Relaxed surfaces of UTaO5 (Pbcm)

Miller indices refer to the conventional cell with roughly a = 4.0 Å, b = 12.8 Å, c = 7.5 Å. A slab's termination, or an adsorbate's site, needn't be the most stable one. Unless it was free, the lattice is the bulk crystal's, which may come from another functional.

A (011) slab with O2H added as an adsorbate (HO82Ta16U16, net moment 1 μB), relaxed in r2SCAN+U with the first 32 atoms held:
115
Lattice="8.1429 0 0 0 14.9282 0 0 0 27.8382" pbc="T T F"
O 0.079 11.88 6.505
O 4.149 11.879 6.505
O 0.067 8.523 6.67
O 4.138 8.522 6.671
O 0.053 0.907 7.229
O 4.124 0.908 7.229
O 2.095 2.875 7.474
O 6.168 2.875 7.473
Ta 0.284 10.298 7.567
O 2.102 10.258 7.618
Ta 4.355 10.298 7.567
O 6.174 10.259 7.617
U 0.025 13.641 7.739
U 4.096 13.641 7.738
O 2.061 13.653 7.757
O 6.132 13.652 7.753
Ta 3.899 2.672 7.854
Ta 7.971 2.671 7.855
O 2.067 6.805 7.919
O 6.139 6.804 7.918
U 0.031 6.959 8.016
U 4.102 6.96 8.017
O 0.065 4.616 8.483
O 4.136 4.617 8.48
O 0.099 8.903 9.144
O 4.171 8.903 9.144
O 0.079 11.729 9.07
O 4.152 11.729 9.071
O 3.953 2.298 9.677
O 8.024 2.297 9.678
O 4.024 14.28 9.858
O 8.093 14.28 9.858
O 0.081 6.548 10.322
O 4.159 6.543 10.326
O 2.091 4.411 10.839
O 6.155 4.395 10.85
U 0.053 4.458 10.852
U 4.124 4.45 10.857
Ta 0.36 8.437 11.032
Ta 4.436 8.425 11.047
O 6.238 8.408 11.021
O 1.919 0.92 11.061
Ta 3.723 0.863 11.112
O 5.998 0.936 11.085
Ta 7.803 0.874 11.117
O 2.163 8.39 11.052
U 0.046 12.326 11.149
U 4.117 12.315 11.158
O 2.082 12.356 11.181
O 6.151 12.357 11.184
O 0.083 10.241 11.747
O 4.149 10.226 11.767
O 3.983 2.442 12.317
O 8.106 2.442 12.343
O 3.975 14.406 12.416
O 8.062 14.416 12.417
O 0.043 7.895 12.906
O 4.204 7.859 12.926
O 4.136 4.946 13.037
O 0.067 4.978 12.996
O 3.986 12.064 13.564
O 8.05 12.076 13.551
O 1.978 9.95 14.126
Ta 0.336 6.508 14.244
U 4.018 9.972 14.178
O 6.06 9.958 14.159
U 8.089 9.984 14.154
O 2.139 6.499 14.256
Ta 4.385 6.475 14.308
O 1.891 13.884 14.298
Ta 3.694 13.866 14.303
O 5.969 13.899 14.285
Ta 7.769 13.865 14.291
U 4.044 2.961 14.449
O 5.98 3.022 14.355
O 6.195 6.419 14.385
U 8.107 2.941 14.471
O 2.102 3.008 14.514
O 3.976 0.841 14.919
O 8.06 0.855 14.913
O 0.049 8.088 15.469
O 4.089 8.063 15.489
O 0.193 5.099 15.663
O 4.084 5.051 15.732
O 3.987 13.459 16.18
O 8.04 13.477 16.183
O 3.969 10.623 16.253
O 8.064 10.655 16.252
O 4.205 2.743 16.559
O 7.952 2.79 16.592
U 4.042 0.489 17.313
U 8.113 0.503 17.291
O 1.997 0.684 17.29
O 6.084 0.607 17.409
Ta 7.953 4.814 17.534
O 2.013 8.664 17.622
U 4.037 8.695 17.609
O 6.054 8.77 17.556
U 8.106 8.796 17.567
Ta 4.295 4.624 17.66
O 1.961 12.113 17.696
Ta 3.779 12.051 17.745
O 6.039 12.133 17.715
Ta 7.858 12.101 17.754
O 6.102 4.463 18.012
O 4.056 6.475 17.995
O 7.978 6.615 17.993
O 1.091 4.203 18.62
O 3.972 13.869 18.627
O 8.102 13.878 18.637
O 3.664 3.17 18.831
O 3.982 10.498 18.822
O 8.063 10.519 18.824
H 2.244 4.381 19.3
O 3.295 4.376 19.562

A (011) slab with O2H added as an adsorbate (HO82Ta16U16, net moment 1 μB), relaxed in r2SCAN+U with the first 32 atoms held:
115
Lattice="8.1429 0 0 0 14.9282 0 0 0 27.8382" pbc="T T F"
O 0.079 11.88 6.505
O 4.149 11.879 6.505
O 0.067 8.523 6.67
O 4.138 8.522 6.671
O 0.053 0.907 7.229
O 4.124 0.908 7.229
O 2.095 2.875 7.474
O 6.168 2.875 7.473
Ta 0.284 10.298 7.567
O 2.102 10.258 7.618
Ta 4.355 10.298 7.567
O 6.174 10.259 7.617
U 0.025 13.641 7.739
U 4.096 13.641 7.738
O 2.061 13.653 7.757
O 6.132 13.652 7.753
Ta 3.899 2.672 7.854
Ta 7.971 2.671 7.855
O 2.067 6.805 7.919
O 6.139 6.804 7.918
U 0.031 6.959 8.016
U 4.102 6.96 8.017
O 0.065 4.616 8.483
O 4.136 4.617 8.48
O 0.099 8.903 9.144
O 4.171 8.903 9.144
O 0.079 11.729 9.07
O 4.152 11.729 9.071
O 3.953 2.298 9.677
O 8.024 2.297 9.678
O 4.024 14.28 9.858
O 8.093 14.28 9.858
O 4.158 6.548 10.328
O 0.089 6.556 10.323
U 0.054 4.448 10.84
O 2.09 4.403 10.838
O 6.159 4.399 10.838
U 4.125 4.447 10.866
Ta 0.364 8.446 11.017
O 2.165 8.411 11.036
Ta 4.437 8.427 11.048
O 6.24 8.409 11.033
O 1.92 0.921 11.073
Ta 3.723 0.889 11.131
O 5.992 0.924 11.076
Ta 7.795 0.882 11.125
U 0.046 12.341 11.145
U 4.117 12.336 11.15
O 2.08 12.37 11.182
O 6.153 12.37 11.187
O 0.083 10.25 11.753
O 4.156 10.243 11.766
O 3.994 2.44 12.329
O 8.078 2.434 12.322
O 3.979 14.416 12.434
O 8.05 14.421 12.437
O 0.07 7.919 12.905
O 4.165 7.888 12.924
O 0.068 4.973 12.968
O 4.143 4.967 13.016
O 3.98 12.071 13.582
O 8.063 12.076 13.568
O 1.977 9.949 14.133
O 6.074 9.961 14.145
U 8.097 9.989 14.142
Ta 0.329 6.502 14.183
U 4.025 9.974 14.155
O 2.129 6.475 14.259
Ta 4.407 6.46 14.288
O 6.216 6.472 14.293
O 1.899 13.902 14.318
Ta 3.701 13.879 14.309
O 5.972 13.893 14.312
Ta 7.772 13.865 14.306
U 8.09 2.935 14.477
O 1.97 2.983 14.51
U 4.018 2.979 14.515
O 6.067 2.984 14.482
O 3.986 0.833 15.018
O 8.049 0.814 15.028
O 0.055 8.038 15.487
O 4.109 8.066 15.477
O 0.068 5.078 15.598
O 4.163 5.094 15.709
O 3.993 10.59 16.249
O 3.986 13.406 16.195
O 8.046 13.389 16.198
O 8.082 10.571 16.275
O 4.065 2.79 16.781
O 8.08 2.768 16.828
U 4.056 0.444 17.326
U 8.129 0.427 17.298
O 2.027 0.585 17.383
O 6.084 0.584 17.445
Ta 0.14 4.742 17.427
U -0.001 8.682 17.543
O 2.125 8.616 17.617
U 4.072 8.649 17.585
O 6.017 8.702 17.572
Ta 4.324 4.609 17.671
O 1.984 12.037 17.728
Ta 3.802 12.027 17.735
O 6.06 12.04 17.738
O 1.91 4.551 17.763
Ta 7.877 12.018 17.765
O 6.175 4.528 17.853
O 4.122 6.593 17.912
O 8.091 6.579 18.025
O 4.013 13.78 18.654
O 8.102 13.789 18.656
O 4.019 10.39 18.779
O 8.09 10.388 18.806
O 4.379 3.214 19.504
O 3.952 4.61 19.634
H 5.298 3.274 19.81

A (011) slab with O2H added as an adsorbate (HO82Ta16U16, net moment 1 μB), relaxed in r2SCAN+U with the first 32 atoms held:
115
Lattice="8.1429 0 0 0 14.9282 0 0 0 27.8382" pbc="T T F"
O 0.079 11.88 6.505
O 4.149 11.879 6.505
O 0.067 8.523 6.67
O 4.138 8.522 6.671
O 0.053 0.907 7.229
O 4.124 0.908 7.229
O 2.095 2.875 7.474
O 6.168 2.875 7.473
Ta 0.284 10.298 7.567
O 2.102 10.258 7.618
Ta 4.355 10.298 7.567
O 6.174 10.259 7.617
U 0.025 13.641 7.739
U 4.096 13.641 7.738
O 2.061 13.653 7.757
O 6.132 13.652 7.753
Ta 3.899 2.672 7.854
Ta 7.971 2.671 7.855
O 2.067 6.805 7.919
O 6.139 6.804 7.918
U 0.031 6.959 8.016
U 4.102 6.96 8.017
O 0.065 4.616 8.483
O 4.136 4.617 8.48
O 0.099 8.903 9.144
O 4.171 8.903 9.144
O 0.079 11.729 9.07
O 4.152 11.729 9.071
O 3.953 2.298 9.677
O 8.024 2.297 9.678
O 4.024 14.28 9.858
O 8.093 14.28 9.858
O 0.084 6.552 10.332
O 4.156 6.555 10.324
O 2.092 4.407 10.841
O 6.156 4.409 10.843
U 4.125 4.453 10.842
U 0.053 4.454 10.863
O 2.163 8.411 11.037
Ta 4.432 8.442 11.027
O 6.235 8.407 11.046
O 1.917 0.917 11.074
Ta 3.721 0.878 11.106
O 5.99 0.925 11.067
Ta 7.792 0.871 11.128
Ta 0.36 8.435 11.051
U 4.117 12.326 11.144
U 0.043 12.334 11.164
O 2.08 12.368 11.194
O 6.15 12.36 11.179
O 0.078 10.244 11.775
O 4.152 10.239 11.757
O 4.006 2.454 12.277
O 8.075 2.457 12.311
O 3.994 14.424 12.421
O 8.031 14.416 12.439
O 0.106 7.894 12.94
O 4.145 7.896 12.916
O 0.069 4.985 13.015
O 4.146 4.974 13.01
O 3.998 12.07 13.553
O 8.03 12.078 13.596
Ta 4.403 6.519 14.242
O 6.039 9.949 14.166
O 2 9.975 14.151
U 4.019 9.982 14.169
U 8.091 9.994 14.187
Ta 0.337 6.484 14.3
O 2.147 6.456 14.341
O 6.205 6.493 14.297
O 1.89 13.876 14.272
Ta 3.689 13.851 14.269
O 5.957 13.924 14.345
U 4.023 2.981 14.405
O 2.034 3.056 14.438
Ta 7.765 13.895 14.353
O 6.014 2.944 14.468
U 8.097 2.961 14.464
O 3.904 0.83 14.986
O 8.074 0.859 14.976
O 0.054 8.072 15.515
O 4.114 8.07 15.498
O 4.22 5.046 15.66
O 0.08 5.096 15.724
O 3.928 13.443 16.173
O 8.071 13.465 16.215
O 8.07 10.637 16.262
O 3.97 10.65 16.285
O 0.004 2.798 16.643
O 3.956 2.613 16.895
U 3.951 0.509 17.188
O 6.154 0.638 17.244
U 8.032 0.623 17.414
Ta 4.155 4.787 17.515
O 1.766 0.731 17.576
Ta 0.342 4.685 17.639
U 0 8.731 17.619
O 2.031 8.712 17.62
O 6.115 8.736 17.582
U 4.075 8.764 17.598
O 6.022 12.133 17.712
Ta 7.846 12.103 17.749
O 1.974 12.149 17.771
Ta 3.79 12.083 17.759
O 2.183 4.56 17.865
O 5.818 4.274 18.074
O 0.023 6.446 18.143
O 4.133 6.565 18.057
O 7.991 13.891 18.648
O 3.998 13.97 18.577
H 6.46 3.009 18.67
O 4.012 10.519 18.839
O 8.068 10.506 18.811
O 7.216 2.423 19.045
O 0.058 3.455 19.18

A (011) slab with O2H added as an adsorbate (HO82Ta16U16, net moment 1 μB), relaxed in r2SCAN+U with the first 32 atoms held:
115
Lattice="8.1429 0 0 0 14.9282 0 0 0 27.8382" pbc="T T F"
O 0.079 11.88 6.505
O 4.149 11.879 6.505
O 0.067 8.523 6.67
O 4.138 8.522 6.671
O 0.053 0.907 7.229
O 4.124 0.908 7.229
O 2.095 2.875 7.474
O 6.168 2.875 7.473
Ta 0.284 10.298 7.567
O 2.102 10.258 7.618
Ta 4.355 10.298 7.567
O 6.174 10.259 7.617
U 0.025 13.641 7.739
U 4.096 13.641 7.738
O 2.061 13.653 7.757
O 6.132 13.652 7.753
Ta 3.899 2.672 7.854
Ta 7.971 2.671 7.855
O 2.067 6.805 7.919
O 6.139 6.804 7.918
U 0.031 6.959 8.016
U 4.102 6.96 8.017
O 0.065 4.616 8.483
O 4.136 4.617 8.48
O 0.099 8.903 9.144
O 4.171 8.903 9.144
O 0.079 11.729 9.07
O 4.152 11.729 9.071
O 3.953 2.298 9.677
O 8.024 2.297 9.678
O 4.024 14.28 9.858
O 8.093 14.28 9.858
O 0.091 6.548 10.326
O 4.162 6.551 10.319
O 2.092 4.399 10.84
O 6.166 4.403 10.836
U 4.13 4.453 10.842
U 0.058 4.454 10.855
Ta 0.371 8.432 11.044
O 2.173 8.411 11.022
Ta 4.443 8.443 11.022
O 6.245 8.4 11.042
O 1.918 0.927 11.08
Ta 3.723 0.87 11.115
O 5.989 0.929 11.067
Ta 7.792 0.856 11.119
U 4.115 12.324 11.149
U 0.042 12.322 11.165
O 2.075 12.359 11.189
O 6.152 12.357 11.18
O 4.162 10.239 11.749
O 0.082 10.233 11.772
O 4.008 2.429 12.331
O 8.066 2.432 12.348
O 3.98 14.406 12.413
O 8.026 14.403 12.426
O 0.126 7.875 12.926
O 4.138 7.895 12.896
O 0.076 4.949 13.016
O 4.155 4.964 12.981
O 3.984 12.064 13.547
O 8.029 12.066 13.585
O 6.05 9.94 14.149
O 1.994 9.957 14.139
Ta 4.426 6.512 14.211
O 6.229 6.488 14.247
U 4.021 9.978 14.161
U 8.093 9.971 14.181
O 2.162 6.431 14.324
Ta 0.352 6.472 14.284
O 1.872 13.873 14.271
Ta 3.672 13.852 14.284
O 5.948 13.899 14.322
Ta 7.752 13.868 14.335
O 2.092 3.067 14.407
U 4.01 2.942 14.466
O 5.932 2.933 14.476
U 8.087 2.924 14.459
O 3.91 0.826 14.922
O 8.049 0.864 14.917
O 0.063 8.041 15.504
O 4.13 8.059 15.468
O 4.274 5.07 15.621
O 0.089 5.079 15.707
O 3.916 13.439 16.174
O 8.045 13.473 16.208
O 3.971 10.621 16.263
O 8.076 10.609 16.252
O 3.91 2.733 16.607
O 8.134 2.797 16.592
U 3.953 0.465 17.27
O 5.994 0.61 17.252
U 8.025 0.551 17.418
O 1.924 0.669 17.497
Ta 4.11 4.791 17.484
Ta 0.363 4.655 17.612
U 0.001 8.717 17.611
O 2.024 8.671 17.608
O 6.124 8.721 17.557
U 4.076 8.754 17.574
O 1.953 12.104 17.732
O 6.02 12.085 17.682
Ta 7.838 12.078 17.747
Ta 3.77 12.065 17.758
O 2.197 4.526 17.871
O 4.141 6.572 18.031
O 8.141 6.388 18.13
O 5.619 4.129 18.225
O 3.991 13.856 18.626
H 6.404 2.94 18.717
O 7.992 13.837 18.668
O 3.998 10.489 18.826
O 8.062 10.475 18.807
O 7.213 2.374 19.025
O 0.017 3.445 19.137

A (011) slab with O2H added as an adsorbate (HO82Ta16U16, net moment 1 μB), relaxed in r2SCAN+U with the first 32 atoms held:
115
Lattice="8.1429 0 0 0 14.9282 0 0 0 27.8382" pbc="T T F"
O 0.079 11.88 6.505
O 4.149 11.879 6.505
O 0.067 8.523 6.67
O 4.138 8.522 6.671
O 0.053 0.907 7.229
O 4.124 0.908 7.229
O 2.095 2.875 7.474
O 6.168 2.875 7.473
Ta 0.284 10.298 7.567
O 2.102 10.258 7.618
Ta 4.355 10.298 7.567
O 6.174 10.259 7.617
U 0.025 13.641 7.739
U 4.096 13.641 7.738
O 2.061 13.653 7.757
O 6.132 13.652 7.753
Ta 3.899 2.672 7.854
Ta 7.971 2.671 7.855
O 2.067 6.805 7.919
O 6.139 6.804 7.918
U 0.031 6.959 8.016
U 4.102 6.96 8.017
O 0.065 4.616 8.483
O 4.136 4.617 8.48
O 0.099 8.903 9.144
O 4.171 8.903 9.144
O 0.079 11.729 9.07
O 4.152 11.729 9.071
O 3.953 2.298 9.677
O 8.024 2.297 9.678
O 4.024 14.28 9.858
O 8.093 14.28 9.858
O 0.084 6.552 10.332
O 4.154 6.556 10.324
O 2.09 4.406 10.844
O 6.157 4.41 10.84
U 4.124 4.451 10.841
U 0.052 4.452 10.862
O 2.163 8.412 11.037
Ta 4.431 8.443 11.026
O 6.234 8.405 11.048
O 1.918 0.921 11.075
Ta 3.722 0.876 11.112
O 5.99 0.92 11.068
Ta 7.793 0.87 11.123
Ta 0.359 8.433 11.05
U 4.116 12.335 11.148
U 0.042 12.333 11.163
O 2.079 12.366 11.19
O 6.149 12.365 11.183
O 0.075 10.24 11.776
O 4.154 10.243 11.758
O 4.014 2.459 12.275
O 8.071 2.461 12.302
O 3.983 14.426 12.427
O 8.04 14.412 12.431
O 0.11 7.89 12.942
O 4.142 7.902 12.916
O 0.069 4.987 13.023
O 4.145 4.984 13.009
O 3.986 12.078 13.559
O 8.038 12.074 13.593
O 1.996 9.976 14.149
Ta 4.402 6.521 14.239
U 4.019 9.996 14.157
O 6.044 9.962 14.161
U 8.091 9.995 14.181
Ta 0.334 6.485 14.305
O 6.204 6.497 14.301
O 1.887 13.883 14.289
Ta 3.686 13.869 14.297
O 5.955 13.909 14.321
Ta 7.759 13.896 14.339
O 2.033 3.04 14.426
U 4.025 2.972 14.408
O 2.145 6.457 14.351
O 6.016 2.969 14.474
U 8.097 2.955 14.457
O 8.045 0.861 14.949
O 3.921 0.839 14.983
O 0.052 8.077 15.519
O 4.115 8.085 15.497
O 0.082 5.084 15.732
O 4.218 5.061 15.663
O 3.947 13.455 16.183
O 8.052 13.49 16.213
O 3.972 10.663 16.278
O 8.071 10.654 16.269
O 0.025 2.767 16.648
O 3.944 2.635 16.852
U 3.971 0.566 17.243
O 5.948 0.654 17.227
U 8.039 0.602 17.394
O 2.005 0.664 17.444
Ta 4.135 4.816 17.52
Ta 0.35 4.665 17.64
U 0.002 8.732 17.623
O 2.021 8.721 17.616
O 6.127 8.75 17.575
U 4.076 8.787 17.582
Ta 3.79 12.101 17.748
O 6.036 12.142 17.726
Ta 7.855 12.098 17.743
O 1.972 12.169 17.767
O 2.191 4.544 17.89
O 5.76 4.248 18.119
O 0.023 6.421 18.144
O 4.131 6.595 18.058
O 8.008 13.937 18.638
O 4.011 13.966 18.581
H 6.425 2.993 18.672
O 4.011 10.53 18.826
O 8.076 10.515 18.816
O 7.186 2.4 19.039
O 0.031 3.435 19.172

A (011) slab with O2H added as an adsorbate (HO82Ta16U16, net moment 1 μB), relaxed in r2SCAN+U with the first 32 atoms held:
115
Lattice="8.1429 0 0 0 14.9282 0 0 0 27.8382" pbc="T T F"
O 0.079 11.88 6.505
O 4.149 11.879 6.505
O 0.067 8.523 6.67
O 4.138 8.522 6.671
O 0.053 0.907 7.229
O 4.124 0.908 7.229
O 2.095 2.875 7.474
O 6.168 2.875 7.473
Ta 0.284 10.298 7.567
O 2.102 10.258 7.618
Ta 4.355 10.298 7.567
O 6.174 10.259 7.617
U 0.025 13.641 7.739
U 4.096 13.641 7.738
O 2.061 13.653 7.757
O 6.132 13.652 7.753
Ta 3.899 2.672 7.854
Ta 7.971 2.671 7.855
O 2.067 6.805 7.919
O 6.139 6.804 7.918
U 0.031 6.959 8.016
U 4.102 6.96 8.017
O 0.065 4.616 8.483
O 4.136 4.617 8.48
O 0.099 8.903 9.144
O 4.171 8.903 9.144
O 0.079 11.729 9.07
O 4.152 11.729 9.071
O 3.953 2.298 9.677
O 8.024 2.297 9.678
O 4.024 14.28 9.858
O 8.093 14.28 9.858
O 0.092 6.564 10.337
O 4.158 6.567 10.324
O 2.086 4.404 10.839
O 6.166 4.414 10.833
U 4.127 4.451 10.845
U 0.055 4.447 10.861
Ta 0.359 8.436 11.043
O 2.161 8.435 11.035
O 6.242 8.418 11.047
Ta 4.438 8.45 11.023
O 1.922 0.918 11.089
Ta 3.727 0.886 11.129
O 5.991 0.918 11.077
Ta 7.794 0.88 11.138
U 4.115 12.342 11.139
U 0.041 12.35 11.155
O 2.075 12.365 11.19
O 6.152 12.368 11.178
O 0.072 10.249 11.803
O 4.162 10.256 11.771
O 4.011 2.46 12.29
O 8.063 2.46 12.298
O 3.983 14.394 12.417
O 8.032 14.391 12.429
O 4.133 7.936 12.903
O 0.071 5.007 13.002
O 4.151 5.021 12.958
O 0.115 7.935 12.952
O 3.993 12.039 13.595
O 8.029 12.046 13.63
O 6.152 9.925 14.123
O 1.9 9.984 14.14
Ta 4.418 6.52 14.201
U 4.025 10.003 14.176
U 8.098 9.984 14.165
Ta 0.343 6.475 14.29
O 2.152 6.474 14.324
O 6.22 6.52 14.258
O 1.879 13.864 14.272
Ta 3.678 13.881 14.304
O 5.951 13.9 14.322
O 1.984 3.042 14.43
Ta 7.757 13.91 14.357
U 4.006 2.952 14.472
O 6.032 2.961 14.5
U 8.081 2.968 14.481
O 3.904 0.821 14.956
O 8.041 0.846 14.982
O 4.12 8.128 15.427
O 0.048 8.094 15.482
O 4.245 5.104 15.621
O 0.093 5.116 15.723
O 3.97 10.648 16.2
O 8.06 10.619 16.195
O 3.922 13.448 16.185
O 8.044 13.45 16.21
O 3.912 2.748 16.706
O 8.137 2.814 16.671
U 3.946 0.514 17.294
O 5.991 0.654 17.304
U 8.018 0.609 17.434
O 1.912 0.687 17.529
Ta 4.125 4.781 17.475
O 6.102 8.727 17.532
Ta 0.352 4.67 17.644
O 2.022 8.693 17.565
U 4.064 8.749 17.576
U 8.131 8.721 17.604
O 1.945 12.109 17.715
O 6.011 12.092 17.668
Ta 7.828 12.123 17.737
Ta 3.762 12.105 17.751
O 2.186 4.566 17.898
O 4.112 6.587 18.011
O 8.139 6.432 18.131
O 5.71 4.232 18.163
O 3.974 13.861 18.636
H 6.432 2.998 18.729
O 7.975 13.843 18.67
O 3.995 10.5 18.79
O 8.063 10.473 18.763
O 7.21 2.428 19.089
O 0.037 3.48 19.201

A (011) slab with O2H added as an adsorbate (HO82Ta16U16, net moment 1 μB), relaxed in r2SCAN+U with the first 32 atoms held:
115
Lattice="8.1429 0 0 0 14.9282 0 0 0 27.8382" pbc="T T F"
O 0.079 11.88 6.505
O 4.149 11.879 6.505
O 0.067 8.523 6.67
O 4.138 8.522 6.671
O 0.053 0.907 7.229
O 4.124 0.908 7.229
O 2.095 2.875 7.474
O 6.168 2.875 7.473
Ta 0.284 10.298 7.567
O 2.102 10.258 7.618
Ta 4.355 10.298 7.567
O 6.174 10.259 7.617
U 0.025 13.641 7.739
U 4.096 13.641 7.738
O 2.061 13.653 7.757
O 6.132 13.652 7.753
Ta 3.899 2.672 7.854
Ta 7.971 2.671 7.855
O 2.067 6.805 7.919
O 6.139 6.804 7.918
U 0.031 6.959 8.016
U 4.102 6.96 8.017
O 0.065 4.616 8.483
O 4.136 4.617 8.48
O 0.099 8.903 9.144
O 4.171 8.903 9.144
O 0.079 11.729 9.07
O 4.152 11.729 9.071
O 3.953 2.298 9.677
O 8.024 2.297 9.678
O 4.024 14.28 9.858
O 8.093 14.28 9.858
O 4.15 6.547 10.33
O 0.078 6.551 10.328
O 2.088 4.411 10.849
O 6.151 4.403 10.855
U 0.049 4.456 10.86
U 4.12 4.452 10.866
Ta 0.351 8.439 11.037
O 6.23 8.407 11.032
O 1.919 0.918 11.062
Ta 3.721 0.876 11.114
O 5.993 0.929 11.078
Ta 7.797 0.891 11.113
O 2.155 8.399 11.059
Ta 4.428 8.425 11.052
U 0.045 12.328 11.141
U 4.116 12.321 11.152
O 2.08 12.36 11.181
O 6.149 12.364 11.186
O 0.072 10.244 11.754
O 4.147 10.231 11.769
O 3.992 2.458 12.296
O 8.097 2.464 12.29
O 3.976 14.419 12.427
O 8.06 14.427 12.422
O 0.043 7.898 12.92
O 4.192 7.866 12.943
O 0.064 4.997 13.009
O 4.131 4.97 13.048
O 3.972 12.065 13.569
O 8.05 12.074 13.558
O 1.972 9.952 14.13
U 4.007 9.97 14.179
O 6.045 9.97 14.186
U 8.08 9.988 14.174
Ta 0.319 6.518 14.268
O 2.122 6.504 14.298
Ta 4.375 6.473 14.33
O 1.884 13.895 14.3
Ta 3.687 13.86 14.298
O 5.964 13.886 14.282
Ta 7.762 13.865 14.269
U 4.04 2.973 14.446
O 6.09 3.046 14.408
O 6.185 6.442 14.408
O 1.986 2.966 14.522
U 8.108 2.996 14.456
O 3.989 0.829 14.975
O 8.038 0.842 14.975
O 0.041 8.113 15.477
O 4.068 8.083 15.502
O 0.161 5.087 15.687
O 4.084 5.066 15.771
O 3.978 13.459 16.18
O 8.048 13.483 16.177
O 3.933 10.65 16.27
O 8.062 10.688 16.277
O 4.181 2.727 16.659
O 7.978 2.739 16.76
U 8.113 0.512 17.194
U 4.043 0.543 17.261
O 5.971 0.596 17.331
O 2.116 0.714 17.26
O 6.049 8.831 17.543
Ta 7.948 4.787 17.56
U 4.02 8.698 17.617
U 8.083 8.782 17.594
Ta 4.295 4.643 17.699
O 1.978 8.646 17.671
Ta 3.779 12.06 17.737
O 1.959 12.162 17.738
O 6.036 12.172 17.739
Ta 7.858 12.105 17.764
O 4.088 6.532 18.002
O 7.898 6.628 17.958
O 6.092 4.467 18.064
O 3.975 13.954 18.582
O 8.09 13.983 18.594
O 1.14 4.346 18.657
O 3.975 10.522 18.826
O 8.053 10.563 18.847
O 3.641 3.258 18.924
H 2.283 4.529 19.364
O 3.334 4.502 19.619

A (011) slab with O2H added as an adsorbate (HO82Ta16U16, net moment 1 μB), relaxed in r2SCAN+U with the first 32 atoms held:
115
Lattice="8.1429 0 0 0 14.9282 0 0 0 27.8382" pbc="T T F"
O 0.079 11.88 6.505
O 4.149 11.879 6.505
O 0.067 8.523 6.67
O 4.138 8.522 6.671
O 0.053 0.907 7.229
O 4.124 0.908 7.229
O 2.095 2.875 7.474
O 6.168 2.875 7.473
Ta 0.284 10.298 7.567
O 2.102 10.258 7.618
Ta 4.355 10.298 7.567
O 6.174 10.259 7.617
U 0.025 13.641 7.739
U 4.096 13.641 7.738
O 2.061 13.653 7.757
O 6.132 13.652 7.753
Ta 3.899 2.672 7.854
Ta 7.971 2.671 7.855
O 2.067 6.805 7.919
O 6.139 6.804 7.918
U 0.031 6.959 8.016
U 4.102 6.96 8.017
O 0.065 4.616 8.483
O 4.136 4.617 8.48
O 0.099 8.903 9.144
O 4.171 8.903 9.144
O 0.079 11.729 9.07
O 4.152 11.729 9.071
O 3.953 2.298 9.677
O 8.024 2.297 9.678
O 4.024 14.28 9.858
O 8.093 14.28 9.858
O 0.083 6.547 10.324
O 4.154 6.543 10.325
O 2.091 4.406 10.845
O 6.157 4.397 10.846
U 0.053 4.453 10.853
U 4.124 4.455 10.854
Ta 0.357 8.437 11.033
Ta 4.434 8.425 11.048
O 6.236 8.405 11.021
O 1.923 0.921 11.06
Ta 3.725 0.854 11.107
O 5.992 0.937 11.086
Ta 7.799 0.879 11.118
O 2.161 8.395 11.052
U 0.044 12.329 11.15
U 4.115 12.312 11.161
O 2.081 12.353 11.182
O 6.147 12.36 11.186
O 0.077 10.24 11.751
O 4.15 10.225 11.769
O 3.99 2.438 12.334
O 8.107 2.443 12.319
O 3.97 14.401 12.414
O 8.059 14.417 12.416
O 0.039 7.89 12.906
O 4.194 7.859 12.926
O 4.14 4.943 13.032
O 0.066 4.97 13.005
O 3.975 12.062 13.565
O 8.047 12.08 13.552
O 1.971 9.95 14.126
U 4.011 9.966 14.183
O 6.053 9.959 14.163
U 8.082 9.99 14.158
Ta 0.325 6.513 14.251
O 2.127 6.494 14.254
Ta 4.379 6.469 14.307
O 1.886 13.891 14.3
Ta 3.688 13.857 14.304
O 5.958 13.894 14.28
Ta 7.759 13.875 14.291
U 4.044 2.92 14.432
O 6.199 3.09 14.363
O 6.189 6.421 14.386
O 1.876 2.966 14.521
U 8.105 2.98 14.473
O 3.983 0.849 14.885
O 8.03 0.854 14.934
O 0.046 8.087 15.472
O 4.078 8.067 15.487
O 0.179 5.089 15.673
O 4.056 5.089 15.742
O 3.98 13.48 16.186
O 8.031 13.474 16.177
O 3.959 10.631 16.253
O 8.058 10.659 16.256
O 4.215 2.763 16.515
O 7.95 2.778 16.632
U 4.033 0.504 17.334
U 8.103 0.505 17.276
O 2.002 0.69 17.274
O 6.061 0.609 17.424
Ta 7.928 4.802 17.549
O 6.049 8.782 17.546
Ta 4.275 4.647 17.648
O 2.001 8.666 17.631
U 4.028 8.707 17.608
U 8.096 8.794 17.572
O 1.952 12.119 17.694
Ta 3.771 12.065 17.747
O 6.033 12.142 17.714
Ta 7.852 12.102 17.752
O 6.078 4.467 18.013
O 4.053 6.495 18.019
O 7.957 6.612 17.982
O 3.959 13.866 18.638
O 8.099 13.893 18.627
O 1.043 4.214 18.674
O 3.62 3.163 18.767
O 3.975 10.507 18.822
O 8.054 10.527 18.825
H 2.207 4.367 19.299
O 3.275 4.356 19.535
